Relaxed structures: amorphous SiO2/HfO2 with an oxide layer of 75% Ba and 25% Be

Each slab has the added oxide between SiO2 below and HfO2 above. Learned potentials melted, quenched and relaxed it. DFT then relaxed only its middle, for up to 12 steps.

A slab (Ba6Be2Hf24O104Si24), relaxed in r2SCAN:
160
Lattice="10.5 0 0 0 10.5 0 0 0 29" pbc="T T F"
O 6.974 1.133 5.129
O 4.211 0.313 5.31
O 9.504 0.503 5.319
O 8.792 3.213 5.319
O 1.548 0.157 5.354
Si 8.408 1.641 5.718
O 10.424 8.464 5.847
Si 5.689 0.572 5.98
Si 2.854 0.858 6.026
O 9.564 5.928 5.968
Si 0.152 10.073 6.013
O 3.076 2.492 6.101
O 7.142 5.053 6.246
Si 8.686 4.574 6.264
O 6.045 9.573 6.474
Si 9.586 7.378 6.745
O 8.088 7.968 6.844
O 4.683 4.481 6.863
O 5.433 1.809 7.017
Si 4.251 2.934 7.162
Si 5.97 5.375 7.31
O 8.391 1.663 7.353
O 5.741 6.997 7.389
Si 6.633 8.383 7.387
O 2.651 0.529 7.636
O 0.215 10.229 7.649
O 0.504 2.255 7.691
O 9.149 4.119 7.758
Si 9.465 2.589 8.155
Si 1.196 0.878 8.27
O 10.138 7.206 8.278
O 3.826 2.789 8.702
O 6.43 4.784 8.746
O 6.766 9.087 8.829
O 4.159 8.613 9.326
O 9.665 2.509 9.781
O 3.995 5.171 9.79
O 1.335 1.05 9.854
O 1.651 3.719 9.936
Si 3.279 3.711 9.924
Si 9.946 7.191 9.944
Si 5.61 8.499 9.889
Si 5.611 5.38 10.019
Si 0.675 2.497 10.422
O 5.953 6.922 10.378
O 9.168 5.886 10.533
O 9.197 8.567 10.5
O 0.865 7.274 10.804
Ba 2.688 9.359 11.081
O 6.022 4.382 11.223
O 5.989 1.599 11.32
O 3.802 3.03 11.306
O 5.665 9.367 11.294
O 7.931 0.044 11.848
Si 5.357 2.998 11.839
Si 9.168 9.524 11.81
O 0.847 2.351 11.982
O 0.054 10.334 11.991
Si 6.293 0.157 12.068
Si 9.055 5.252 12.094
O 8.781 3.744 12.397
O 2.812 6.547 12.421
Si 1.248 6.732 12.369
O 0.098 5.625 12.711
Si 0.83 1.006 12.922
O 7.931 6.179 12.889
O 2.304 0.466 13.231
O 9.008 8.647 13.225
O 5.455 3.246 13.408
Ba 5.094 5.875 13.412
O 0.979 7.96 13.481
O 5.853 0.238 13.584
Be 8.504 7.188 13.788
O 10.428 1.491 14.128
Ba 7.87 2.047 14.099
Si 10.223 8.409 14.449
Ba 3.764 1.992 14.902
O 3.148 4.482 15.102
O 9.361 7.173 15.057
O 0.132 9.649 15.307
Be 0.028 0.827 15.615
Ba 0.365 4.057 15.559
Ba 2.732 9.165 15.678
O 4.704 6.555 15.95
O 1.554 1.294 16.131
Si 3.313 5.697 16.124
O 1.952 6.614 16.122
O 9.137 1.495 16.195
O 3.697 0.124 17.73
O 3.388 5.315 17.725
O 7.076 5.483 17.808
O 10.413 5.48 17.817
O 6.918 0.222 17.891
O 3.59 2.645 17.92
O 6.886 2.714 17.92
O 0.18 2.858 17.923
O 7.015 7.955 17.9
O 3.446 7.903 17.98
O 10.485 7.984 17.999
O 10.494 0.295 18.054
Hf 8.692 1.38 18.131
Hf 5.356 6.696 18.113
Hf 1.737 1.425 18.154
Hf 1.623 6.717 18.269
Hf 8.737 6.689 18.291
Hf 5.276 1.373 18.414
Hf 3.474 4.013 19.439
Hf 7.006 4.088 19.393
Hf 7.003 9.32 19.439
Hf 10.491 4.086 19.461
O 5.209 5.205 19.5
Hf 3.531 9.297 19.453
Hf 0.005 9.382 19.476
O 1.753 5.223 19.639
O 1.858 10.438 19.6
O 8.737 5.246 19.708
O 8.7 10.425 19.674
O 8.764 2.712 19.814
O 5.277 7.904 19.835
O 5.246 10.46 19.827
O 1.796 2.693 19.906
O 5.24 2.709 19.948
O 1.744 7.945 19.922
O 8.718 7.917 19.904
O 0.007 3.832 21.579
O 3.499 3.833 21.576
O 7.011 3.83 21.579
O 0.006 9.081 21.572
O 3.503 9.08 21.571
O 7.011 9.08 21.573
O 0.004 1.304 21.774
O 3.502 1.303 21.771
O 7.007 1.303 21.768
O 0.003 6.551 21.772
O 3.505 6.552 21.772
O 7.003 6.551 21.768
Hf 1.753 2.419 22.063
Hf 5.254 2.417 22.055
Hf 8.756 2.421 22.061
Hf 1.753 7.666 22.053
Hf 5.255 7.667 22.056
Hf 8.754 7.669 22.054
Hf 0.003 5.081 23.165
Hf 3.503 5.081 23.163
Hf 7.004 5.083 23.162
Hf 0.004 10.329 23.159
Hf 3.503 10.328 23.158
Hf 7.006 10.332 23.158
O 1.756 3.785 23.539
O 5.251 3.786 23.527
O 8.759 3.786 23.538
O 1.756 9.032 23.528
O 5.255 9.035 23.527
O 8.757 9.035 23.529
O 1.753 0.974 23.589
O 5.255 0.976 23.581
O 8.754 0.978 23.588
O 1.752 6.228 23.586
O 5.255 6.228 23.589
O 8.75 6.23 23.586

A slab (Ba6Be2Hf24O104Si24), relaxed in r2SCAN:
160
Lattice="10.5 0 0 0 10.5 0 0 0 29" pbc="T T F"
O 3.003 5.303 5.118
O 2.218 7.992 5.152
O 0.328 6.162 5.351
O 0.389 10.054 5.388
O 3.007 0.001 5.681
O 3.948 2.685 5.672
Si 1.937 6.441 5.656
O 8.006 0.011 5.809
O 5.602 4.932 5.898
O 9.13 8.247 5.877
Si 1.809 9.397 5.914
Si 4.059 4.326 5.964
O 8.254 5.712 6.116
Si 9.542 6.713 6.229
Si 9.46 9.825 6.172
Si 3.913 1.186 6.391
O 5.473 0.71 6.547
Si 6.841 5.403 6.896
Si 6.946 0.243 7.053
O 2.064 6.485 7.282
O 3.537 4.511 7.445
O 1.465 8.93 7.476
O 6.519 6.773 7.719
O 9.767 10.467 7.662
O 3.166 1.264 7.836
O 10.076 6.903 7.756
O 6.835 9.361 7.923
O 7.665 1.368 8.004
O 7.048 4.171 7.951
Si 1.074 7.456 8.117
Si 9.141 1.09 8.678
Si 6.793 7.977 8.778
O 10.055 2.446 8.914
Si 3.197 4.178 9
O 1.618 3.87 9.188
Si 3.404 1.298 9.427
Si 7.107 3.942 9.523
O 3.996 2.86 9.63
O 5.395 8.166 9.646
O 1.488 7.367 9.661
O 8.019 8.004 9.819
O 1.863 1.324 9.926
Si 0.865 2.612 9.889
O 3.515 5.512 9.864
O 4.226 0.037 10.001
O 9.063 0.466 10.16
O 6.966 2.639 10.299
O 7.445 5.273 10.339
Si 2.623 6.649 10.61
Si 4.715 9.152 10.908
O 3.573 7.818 11.212
Si 7.671 8.499 11.347
O 0.519 2.833 11.447
O 6.322 9.396 11.506
Si 9.427 0.274 11.73
O 1.661 5.952 11.746
O 9.024 9.179 11.945
Si 7.23 5.545 11.971
O 0.486 0.433 12.16
O 7.423 7.126 12.169
O 5.833 5.063 12.504
O 4.184 9.713 12.461
O 8.534 1.179 12.711
Ba 6.281 2.427 12.698
Si 1.135 2.037 12.821
O 8.408 4.773 12.786
O 2.717 1.397 13.06
Si 1.606 5.242 13.251
Ba 1.149 8.604 13.323
O 1.806 3.647 13.354
Si 3.786 0.252 13.633
O 0.094 5.605 13.945
Ba 5.09 7.32 13.928
Be 9.146 1.454 14.101
O 2.65 6.105 14.112
O 0.133 1.916 14.151
Si 8.996 5.253 14.258
O 5.145 0.837 14.357
O 7.117 9.01 14.365
Be 8.328 8.098 14.574
O 8.174 6.545 14.789
O 9.668 8.774 14.834
O 2.943 9.997 14.772
O 8.145 1.386 15.308
O 8.761 4.085 15.345
Hf 6.615 10.32 15.681
Ba 2.054 2.32 15.952
O 5.136 9.141 16.202
O 1.411 8.645 16.332
Ba 1.502 5.973 16.437
Hf 8.856 2.647 16.816
Hf 10.015 9.092 16.765
Hf 3.251 9.213 16.834
O 7.898 9.113 17.066
O 10.177 0.849 17.214
O 10.486 3.861 17.305
O 3.212 4.194 17.285
O 3.174 0.691 17.389
O 3.503 7.154 17.439
O 9.888 7.114 17.51
O 6.772 0.734 17.731
Ba 7.383 6.024 17.659
O 7.25 3.357 17.772
O 0.032 9.255 18.81
O 5.847 7.861 18.864
O 3.443 9.203 18.941
Hf 7.068 9.411 18.923
O 9.184 2.493 19.109
Hf 3.384 4.005 19.133
Hf 10.395 0.735 19.242
Hf 6.778 1.989 19.236
O 4.794 2.523 19.239
Hf 3.531 0.721 19.319
O 1.723 2.69 19.264
Hf 0.084 3.972 19.268
Hf 4.068 7.311 19.278
Hf 10.035 7.416 19.48
O 1.676 5.371 19.724
O 4.793 5.401 19.73
O 9.18 5.416 19.704
O 8.307 8.044 19.687
O 8.457 0.233 19.847
O 5.481 0.133 19.854
O 1.7 0.242 19.97
O 3.45 1.523 21.49
O 6.947 1.524 21.486
O 10.448 1.525 21.487
O 3.45 6.771 21.474
O 6.954 6.774 21.473
O 10.457 6.771 21.471
O 3.454 4.241 21.673
O 6.952 4.244 21.665
O 10.452 4.244 21.671
O 3.452 9.496 21.677
O 6.95 9.498 21.681
O 10.453 9.498 21.675
Hf 1.702 0.112 21.969
Hf 5.201 0.113 21.973
Hf 8.702 0.113 21.97
Hf 1.704 5.359 21.953
Hf 5.202 5.36 21.952
Hf 8.702 5.362 21.951
Hf 3.452 2.776 23.072
Hf 6.951 2.78 23.067
Hf 10.45 2.777 23.069
Hf 3.451 8.02 23.061
Hf 6.952 8.022 23.063
Hf 10.454 8.02 23.059
O 1.697 1.478 23.444
O 5.203 1.481 23.447
O 8.7 1.483 23.442
O 1.702 6.723 23.429
O 5.205 6.728 23.424
O 8.705 6.729 23.424
O 1.702 3.921 23.487
O 5.203 3.925 23.487
O 8.699 3.927 23.485
O 1.702 9.165 23.491
O 5.199 9.168 23.496
O 8.705 9.169 23.491

A slab (Ba6Be2Hf24O104Si24), relaxed in r2SCAN:
160
Lattice="10.5 0 0 0 10.5 0 0 0 29" pbc="T T F"
O 5.545 3.432 5.232
O 0.218 3.483 5.227
O 7.656 1.917 5.301
O 2.867 2.865 5.266
O 0.972 0.906 5.364
O 0.403 8.743 5.421
O 8.999 10.304 5.421
O 10.279 6.094 5.538
O 8.203 4.44 5.637
Si 1.363 2.436 5.754
Si 7.058 3.302 5.849
Si 0.024 10.211 5.942
Si 9.795 4.607 5.988
O 2.228 7.192 5.95
Si 4.264 2.882 6.112
Si 7.805 0.562 6.166
Si 0.621 7.326 6.161
O 6.435 10.212 6.162
O 4.045 9.175 6.411
O 4.459 1.349 6.64
Si 5.028 10.358 6.944
Si 3.308 7.849 6.959
O 4.31 6.599 7.249
O 1.403 2.57 7.376
O 6.815 3.069 7.42
O 4.238 3.925 7.369
O 10.083 4.404 7.599
O 0.079 10.281 7.58
O 8.265 0.832 7.711
O 0.199 7.421 7.746
O 2.075 5.135 7.781
Si 3.682 5.298 8.003
Si 1.043 3.939 8.176
O 2.537 8.238 8.348
O 5.268 10.115 8.523
Si 9.358 0.05 8.632
Si 7.186 3.561 8.918
O 7.568 5.138 8.885
Si 1.032 7.947 8.99
O 8.094 9.692 9.504
O 0.733 3.321 9.65
O 3.946 5.55 9.552
O 8.471 2.954 9.705
O 10.429 9.057 9.656
O 10.014 1.002 9.75
O 5.842 3.288 9.758
Si 6.309 10.049 9.848
O 8.467 7.268 9.903
Si 8.301 5.703 10.217
O 1.122 6.983 10.233
Si 9.928 2.526 10.302
O 6.526 0.985 10.529
O 9.802 5.167 10.533
Si 9.031 8.623 10.464
O 5.887 8.957 10.874
Si 5.702 2.31 11.069
Si 3.549 5.689 11.103
O 2.052 5.016 11.344
Si 0.596 5.853 11.328
O 4.237 1.929 11.514
O 7.286 5.536 11.452
O 3.534 7.194 11.669
Ba 3.253 10.15 11.661
O 10.016 2.485 11.916
O 4.688 4.861 11.901
O 9.098 8.797 12.019
O 6.533 3.112 12.249
Si 6.246 4.708 12.421
O 0.07 6.291 12.726
O 1.064 0.54 12.896
O 1.713 8.427 12.956
Si 10.337 1.578 13.313
Si 3.019 7.503 13.262
Ba 6.63 8.139 13.341
Ba 2.799 3.425 13.419
Hf 10.489 9.274 13.518
O 9.269 0.437 13.755
O 6.44 5.488 13.79
O 4.127 8.568 13.777
O 3.033 6.104 14.015
O 0.194 2.641 14.467
Ba 9.664 5.156 14.891
O 4.947 3.449 15.014
O 10.245 8.437 15.247
O 2.645 1.711 15.284
Be 2.617 5.926 15.621
O 1.65 4.661 15.664
O 5.864 7.359 15.683
Hf 5.726 5.242 15.806
O 4.785 10.388 15.797
O 2.253 7.684 15.954
Hf 4.218 8.474 16.035
Hf 4.498 1.885 16.136
O 7.524 4.397 16.088
Be 0.736 7.718 16.302
Hf 1.41 2.786 16.419
O 3.86 5.694 16.578
O 10.143 3.864 17.241
O 3.256 3.036 17.378
O 5.984 2.242 17.498
O 0.083 7.055 17.551
Hf 7.886 3.461 17.84
Ba 8.613 9.358 17.84
O 1.143 1.386 17.936
O 8.76 1.666 17.979
O 5.807 5.062 17.968
O 4.195 8.679 17.968
Hf 3.71 4.685 18.448
Hf 10.47 5.248 18.608
O 8.423 5.371 18.71
O 1.923 5.237 18.918
O 6.692 10.431 19.075
O 7.14 7.62 19.22
Hf 10.257 1.726 19.265
Ba 1.954 9.308 19.296
Hf 5.765 1.737 19.47
Hf 5.529 8.824 19.459
Hf 6.621 5.704 19.641
O 7.038 3.339 19.672
O 4.375 3.384 19.869
O 9.942 3.591 19.904
O 4.712 6.828 19.925
O 9.91 10.395 19.89
O 4.317 0.068 19.966
O 0.507 1.752 21.559
O 5.756 1.751 21.557
O 0.509 5.252 21.56
O 5.759 5.253 21.559
O 0.508 8.751 21.559
O 5.758 8.751 21.56
O 3.229 1.75 21.754
O 8.48 1.749 21.753
O 3.229 5.248 21.754
O 8.48 5.248 21.755
O 3.23 8.747 21.755
O 8.479 8.748 21.755
Hf 4.343 3.498 22.042
Hf 9.595 3.498 22.043
Hf 4.344 6.998 22.044
Hf 9.594 6.999 22.043
Hf 4.343 10.499 22.042
Hf 9.593 10.499 22.041
Hf 1.758 1.747 23.143
Hf 7.007 1.747 23.143
Hf 1.758 5.247 23.145
Hf 7.008 5.247 23.144
Hf 1.758 8.745 23.144
Hf 7.008 8.746 23.143
O 0.462 0.001 23.516
O 5.711 0.002 23.515
O 0.461 3.501 23.517
O 5.712 3.501 23.515
O 0.461 7.002 23.519
O 5.711 7.001 23.518
O 2.904 3.497 23.568
O 8.154 3.497 23.567
O 2.902 6.995 23.567
O 8.152 6.996 23.567
O 2.903 10.497 23.565
O 8.153 10.497 23.565

A slab (Ba6Be2Hf24O104Si24), relaxed in r2SCAN:
160
Lattice="10.5 0 0 0 10.5 0 0 0 29" pbc="T T F"
O 1.528 5.65 5.08
O 10.086 7.745 5.179
O 4.692 8.739 5.22
O 2.846 0.21 5.328
O 2.357 2.89 5.281
O 7.409 8.107 5.267
O 0.362 1.265 5.355
O 3.949 4.829 5.705
O 2.122 8.178 5.699
O 8.904 10.155 5.749
Si 1.901 1.433 5.843
Si 2.369 4.428 5.834
Si 0.961 7.053 5.761
Si 8.849 8.543 5.9
Si 3.306 9.261 5.927
O 8.444 2.309 5.98
O 6.804 4.389 5.993
Si 5.981 8.136 6.031
Si 9.491 1.085 6.2
Si 5.364 5.053 6.474
O 5.612 6.641 6.514
Si 8.04 3.655 6.804
O 9.398 4.539 7.056
O 1.598 4.3 7.29
O 0.579 6.617 7.278
O 6.166 9.104 7.338
O 1.927 1.31 7.476
O 8.875 8.168 7.474
O 3.611 9.394 7.526
O 9.86 1.13 7.787
Si 0.256 5.11 7.793
O 5.057 4.369 7.905
O 7.438 3.297 8.281
Si 4.966 9.235 8.417
Si 0.757 1.27 8.592
O 6.672 5.655 9.061
Si 9.241 8.146 9.115
Si 4.392 4.232 9.383
O 0.532 5.008 9.391
O 5.243 7.988 9.401
O 1.079 0.014 9.466
O 4.739 10.449 9.494
O 0.611 2.497 9.6
O 2.953 3.583 9.591
Si 6.995 4.121 9.568
O 8.919 6.611 9.591
O 0.349 8.139 9.695
O 4.32 5.712 10.042
Si 5.682 6.582 9.972
O 8.415 9.18 9.977
Si 1.405 3.803 10.077
O 5.616 3.432 10.15
Si 1.269 9.256 10.394
O 2.869 8.923 10.576
O 8.062 4.419 10.774
Si 3.937 10.175 10.922
Si 8.293 6.066 10.973
O 6.745 6.765 11.221
O 2.844 0.844 11.442
O 1.374 4.066 11.659
O 0.856 9.641 11.959
O 5.052 10.155 12.063
Ba 7.347 9.145 12.163
O 9.076 6.391 12.319
O 3.839 6.499 12.523
Si 1.609 0.522 12.566
O 0.557 1.723 12.613
Be 0.686 3.212 12.748
Ba 1.43 6.538 12.719
O 5.769 4.485 13.013
Ba 4.548 2.159 13.23
Si 4.825 5.715 13.46
O 2.32 0.345 13.983
O 0.23 4.041 13.986
Ba 8.028 4.811 14.106
O 5.878 6.855 14.141
O 3.913 5.042 14.67
Si 0.64 4.285 15.539
O 5.457 1.841 15.563
O 1.35 5.754 15.69
Si 6.185 7.208 15.694
O 7.842 7.122 15.755
O 1.867 3.359 16.105
O 5.497 8.581 16.222
Ba 2.048 0.702 16.405
O 9.753 4.081 16.385
Hf 3.16 5.029 16.46
O 5.582 5.96 16.581
O 7.902 9.423 17.151
Hf 5.673 2.42 17.333
Hf 9.069 7.85 17.309
O 7.141 3.85 17.403
Be 6.639 5.294 17.415
O 0.09 9.154 17.419
O 4.094 3.642 17.676
Hf 6.132 9.709 17.757
O 10.216 6.266 18.018
O 4.369 0.595 18.078
O 6.999 1.087 18.176
O 7.685 6.095 18.231
Hf 9.119 4.471 18.25
O 3.309 5.956 18.263
O 0.537 1.114 18.64
O 0.481 4.197 19.139
O 6.159 8.354 19.192
Hf 0.007 9.702 19.329
O 8.941 8.23 19.393
O 8.894 2.922 19.648
Hf 3.934 4.544 19.588
O 5.44 2.815 19.738
O 1.168 8.147 19.746
Hf 0.51 6.272 19.878
Ba 3.666 8.065 19.905
Hf 3.958 1.293 19.977
Hf 7.414 1.627 20.031
Hf 0.59 2.427 20.029
O 2.644 2.897 19.975
Hf 7.363 6.979 20.019
O 5.608 5.682 20.359
O 2.268 0.202 20.475
O 5.694 0.312 20.536
O 9.072 0.342 20.46
O 9.093 5.675 20.463
O 2.308 5.555 20.552
O 0.42 1.59 22.123
O 3.921 1.589 22.125
O 7.423 1.591 22.124
O 0.423 6.838 22.122
O 3.922 6.839 22.12
O 7.421 6.841 22.122
O 0.425 4.313 22.318
O 3.923 4.312 22.319
O 7.423 4.314 22.318
O 0.428 9.564 22.32
O 3.924 9.562 22.32
O 7.423 9.564 22.319
Hf 2.176 0.177 22.61
Hf 5.674 0.178 22.609
Hf 9.175 0.177 22.607
Hf 2.174 5.427 22.606
Hf 5.674 5.428 22.606
Hf 9.174 5.427 22.605
Hf 0.424 2.841 23.707
Hf 3.924 2.842 23.709
Hf 7.424 2.842 23.707
Hf 0.425 8.091 23.706
Hf 3.923 8.09 23.707
Hf 7.423 8.091 23.706
O 2.172 1.549 24.079
O 5.673 1.549 24.079
O 9.174 1.545 24.079
O 2.174 3.99 24.136
O 5.674 3.989 24.133
O 9.174 3.987 24.13
O 2.176 6.798 24.076
O 5.672 6.798 24.076
O 9.172 6.795 24.077
O 2.174 9.239 24.138
O 5.673 9.239 24.135
O 9.174 9.236 24.13

A slab (Ba6Be2Hf24O104Si24), relaxed in r2SCAN:
160
Lattice="10.5 0 0 0 10.5 0 0 0 29" pbc="T T F"
O 2.196 9.582 5.078
O 3.457 1.497 5.218
O 4.907 9.695 5.237
O 2.229 6.995 5.363
O 3.56 4.339 5.46
O 10.252 8.343 5.594
Si 3.481 10.419 5.649
Si 1.383 8.343 5.797
O 7.583 8.795 5.848
Si 3.714 2.834 6.147
Si 2.72 5.62 6.127
Si 6.082 9.27 6.313
O 9.355 0.16 6.434
O 10.402 2.577 6.358
O 1.267 4.969 6.448
Si 9.071 9.065 6.504
O 5.261 2.635 6.668
O 6.335 0.138 7.129
Si 0.986 3.529 7.122
Si 9.438 1.567 7.214
O 2.467 2.821 7.244
O 5.471 8.047 7.177
O 3.37 10.364 7.289
O 7.912 2.169 7.367
O 3.667 6.087 7.374
O 1.453 8.596 7.403
Si 6.341 1.71 7.484
O 9.073 8.654 8.093
Si 4.519 7.212 8.186
Si 2.511 9.425 8.307
O 0.241 3.894 8.495
O 10.253 1.353 8.608
O 9.43 6.233 8.834
O 3.45 8.221 8.897
O 5.878 1.916 8.982
O 5.401 6.417 9.239
Si 8.97 7.695 9.352
O 1.671 10.136 9.47
Si 10.111 4.915 9.623
O 7.441 8.018 9.8
Si 0.537 0.739 9.894
Si 5.801 1.452 10.501
O 8.855 4.241 10.485
O 1.452 1.85 10.634
O 0.914 5.342 10.579
O 9.879 8.102 10.64
O 6.171 10.357 10.583
Si 5.255 6.326 10.848
O 4.218 1.48 10.858
O 10.008 0.13 11.001
Si 6.727 8.889 10.974
O 3.009 3.794 11.055
O 3.633 6.218 11.072
Si 2.882 2.231 11.333
O 6.769 2.518 11.271
O 6.349 5.195 11.255
Si 2.366 5.22 11.441
Si 7.495 4.007 11.515
O 5.636 7.801 11.516
Si 9.517 9.252 11.786
O 7.9 9.194 12.047
O 2.717 1.917 12.896
Ba 2.041 8.264 12.854
O 8.019 4.108 13.007
O 2.053 5.54 12.967
O 10.156 8.909 13.169
O 4.079 10.158 13.555
Ba 0.111 3.385 13.657
O 4.786 4.58 13.978
Si 3.21 0.941 14.118
Ba 7.922 6.729 14.053
O 4.139 7.575 14.155
O 1.753 0.338 14.577
O 9.913 5.393 14.725
Si 4.703 9.013 14.679
O 6.285 8.998 14.785
Hf 3.558 5.678 14.861
O 3.954 1.791 15.232
O 9.851 1.315 15.272
Ba 6.24 3.342 15.506
O 1.827 7.251 15.535
O 1.98 4.557 15.644
Si 0.732 0.763 15.819
O 3.806 9.479 15.988
Ba 8.184 9.895 16.207
Hf 0.375 5.926 16.303
O 4.864 5.844 16.426
O 9.057 7.028 16.542
O 1.583 1.853 16.695
O 0.607 9.911 16.734
Be 1.849 3.566 16.891
Hf 2.232 8.595 17.002
O 5.726 1.136 17.068
Hf 3.646 1.33 17.281
O 0.524 4.238 17.645
Be 8.037 6.91 17.622
O 3.222 3.365 17.723
O 0.864 7.365 17.942
O 7.032 8.102 17.934
O 7.452 3.036 18.177
Hf 5.407 6.584 18.175
O 3.781 7.843 18.204
O 7.34 5.727 18.326
O 2.802 10.233 18.401
O 8.083 0.133 18.898
Hf 6.407 1.447 18.9
O 4.331 1.703 19.119
O 4.941 5.151 19.35
Ba 0.239 0.245 19.633
Hf 3.848 3.56 19.689
Hf 0.447 3.953 19.668
Hf 7.663 4.254 19.685
Hf 7.338 8.978 19.747
O 9.542 5.445 19.794
Hf 0.503 6.949 19.821
Hf 3.931 9.126 19.772
O 5.677 10.218 19.796
O 1.763 5.423 19.917
O 9.23 2.863 20.247
O 5.588 7.808 20.218
O 9.227 8.179 20.217
O 1.99 2.699 20.273
O 5.947 2.969 20.326
O 2.079 8.253 20.328
O 0.412 4.102 21.937
O 3.911 4.101 21.938
O 7.414 4.103 21.937
O 3.909 9.35 21.919
O 0.412 9.351 21.919
O 7.411 9.35 21.921
O 0.414 1.579 22.128
O 3.916 1.577 22.127
O 7.415 1.579 22.129
O 0.412 6.824 22.12
O 3.914 6.825 22.122
O 7.413 6.824 22.121
Hf 2.165 2.693 22.424
Hf 5.664 2.693 22.424
Hf 9.164 2.695 22.423
Hf 2.163 7.942 22.404
Hf 5.664 7.941 22.403
Hf 9.164 7.94 22.404
Hf 0.414 0.104 23.507
Hf 3.914 0.103 23.507
Hf 7.415 0.104 23.508
Hf 0.413 5.36 23.517
Hf 3.913 5.362 23.517
Hf 7.413 5.361 23.518
O 2.165 1.254 23.943
O 5.666 1.254 23.946
O 9.164 1.253 23.945
O 2.161 4.069 23.892
O 5.663 4.069 23.892
O 9.162 4.069 23.893
O 2.162 6.51 23.937
O 5.663 6.511 23.939
O 9.163 6.51 23.939
O 2.164 9.316 23.872
O 5.662 9.316 23.87
O 9.166 9.314 23.872

A slab (Ba6Be2Hf24O104Si24), relaxed in r2SCAN:
160
Lattice="10.5 0 0 0 10.5 0 0 0 29" pbc="T T F"
O 2.8 1.732 5.091
O 3.78 4.45 5.184
O 2.109 9.531 5.324
O 5.702 6.305 5.439
O 2.849 6.98 5.516
Si 4.111 5.93 5.835
Si 3.501 2.99 5.874
O 8.087 7.658 5.91
Si 2.239 0.499 6.022
O 0.204 7.961 6.222
Si 1.842 8.138 6.165
O 8.111 5.045 6.312
Si 7.133 6.383 6.312
O 0.777 1.049 6.449
O 4.866 2.257 6.364
O 9.102 10.183 6.427
O 8.94 2.442 6.737
Si 9.228 8.556 6.679
Si 9.775 1.052 7.036
O 2.535 3.349 7.138
O 3.264 0.193 7.303
Si 8.142 3.76 7.337
O 4.159 5.885 7.459
O 6.579 3.515 7.615
O 2.259 8.384 7.734
Si 5.511 2.351 7.838
O 6.653 6.576 7.854
O 4.837 8.443 7.868
Si 3.508 9.333 8.197
Si 5.133 6.892 8.302
O 8.918 8.432 8.27
O 6.283 1.079 8.484
O 9.939 0.973 8.656
Si 2.794 3.078 8.707
O 8.663 4.085 8.848
O 4.367 2.756 8.907
O 6.676 9.218 9.203
O 1.978 1.822 9.333
O 4.136 10.047 9.547
O 2.416 4.359 9.639
Si 8.102 8.676 9.626
Si 5.739 10.462 9.56
O 5.256 6.696 9.923
Si 9.273 1.006 10.108
Si 8.183 3.785 10.35
O 8.105 2.107 10.355
O 1.47 9.91 10.546
O 8.828 9.957 10.461
O 7.859 7.395 10.594
Si 1.73 0.939 10.666
O 6.966 4.785 10.668
O 6.068 0.344 11.045
Si 6.52 6.36 11
O 0.044 1.57 11.113
Si 2.499 4.615 11.268
O 9.31 4 11.48
O 2.78 1.328 11.846
O 3.817 3.792 11.833
O 2.532 6.083 11.818
O 1.288 3.731 11.962
Si 10.381 3.019 12.198
Ba 2.993 8.513 12.248
O 6.175 6.597 12.513
Si 5.942 0.463 12.661
Si 3.704 2.413 12.704
O 5.258 1.927 12.884
Ba 9.12 9.289 13.056
O 4.968 9.827 13.247
O 7.388 0.472 13.396
O 10.006 2.453 13.585
O 1.062 9.415 13.832
O 3.153 2.644 14.162
Ba 3.957 5.309 14.348
Be 5.073 9.22 14.667
O 4.248 7.936 14.931
O 0.647 7.133 15.198
Si 0.804 8.797 15.319
Ba 1.138 1.943 15.415
Ba 6.878 1.95 15.433
Ba 7.421 6.71 15.45
O 1.844 4.784 15.818
O 9.852 9.418 15.825
O 5.802 9.893 15.84
O 5.914 4.552 15.904
O 9.57 5.06 15.929
Si 0.551 5.722 16.021
Be 3.585 8.364 16.191
O 2.189 9.135 16.154
O 7.636 0.51 17.598
O 4.103 8.398 17.646
O 0.657 0.586 17.676
O 7.659 3.215 17.724
O 4.019 5.738 17.677
O 0.652 5.931 17.657
O 7.611 8.444 17.682
O 3.988 0.417 17.78
O 4.004 3.21 17.758
O 0.531 3.338 17.794
O 7.547 5.746 17.762
Hf 5.758 4.548 17.918
Hf 5.852 9.805 17.872
O 0.553 8.567 18.019
Hf 9.333 9.768 17.988
Hf 2.387 4.547 18.069
Hf 9.239 4.533 18.069
Hf 2.275 9.85 18.219
Hf 0.563 1.925 19.293
Hf 4.09 1.869 19.283
Hf 7.587 1.863 19.268
Hf 4.096 7.109 19.279
Hf 7.538 7.167 19.294
O 5.864 0.749 19.387
Hf 0.57 7.151 19.381
O 9.347 0.739 19.451
O 2.313 5.994 19.53
O 5.786 5.998 19.477
O 9.36 5.992 19.48
O 2.281 0.792 19.644
O 2.319 3.305 19.724
O 5.833 3.264 19.672
O 9.301 3.278 19.743
O 5.813 8.533 19.662
O 9.222 8.54 19.739
O 2.412 8.528 19.767
O 0.571 2.142 21.415
O 4.072 2.141 21.412
O 7.572 2.14 21.414
O 0.57 7.391 21.412
O 4.072 7.389 21.413
O 7.571 7.39 21.413
O 0.573 4.669 21.606
O 4.072 4.668 21.61
O 7.573 4.667 21.61
O 0.572 9.918 21.609
O 4.072 9.917 21.608
O 7.572 9.918 21.61
Hf 2.321 3.555 21.898
Hf 5.822 3.555 21.898
Hf 9.322 3.554 21.897
Hf 2.321 8.805 21.895
Hf 5.822 8.804 21.897
Hf 9.321 8.806 21.897
Hf 0.572 0.891 22.998
Hf 4.072 0.89 22.996
Hf 7.572 0.892 22.998
Hf 0.572 6.14 22.995
Hf 4.072 6.141 22.997
Hf 7.574 6.139 22.997
O 2.325 2.185 23.37
O 5.818 2.185 23.37
O 9.319 2.187 23.372
O 2.321 4.994 23.422
O 5.823 4.995 23.422
O 9.325 4.994 23.422
O 2.32 7.435 23.368
O 5.821 7.435 23.37
O 9.321 7.435 23.37
O 2.321 10.244 23.42
O 5.822 10.245 23.421
O 9.322 10.246 23.422
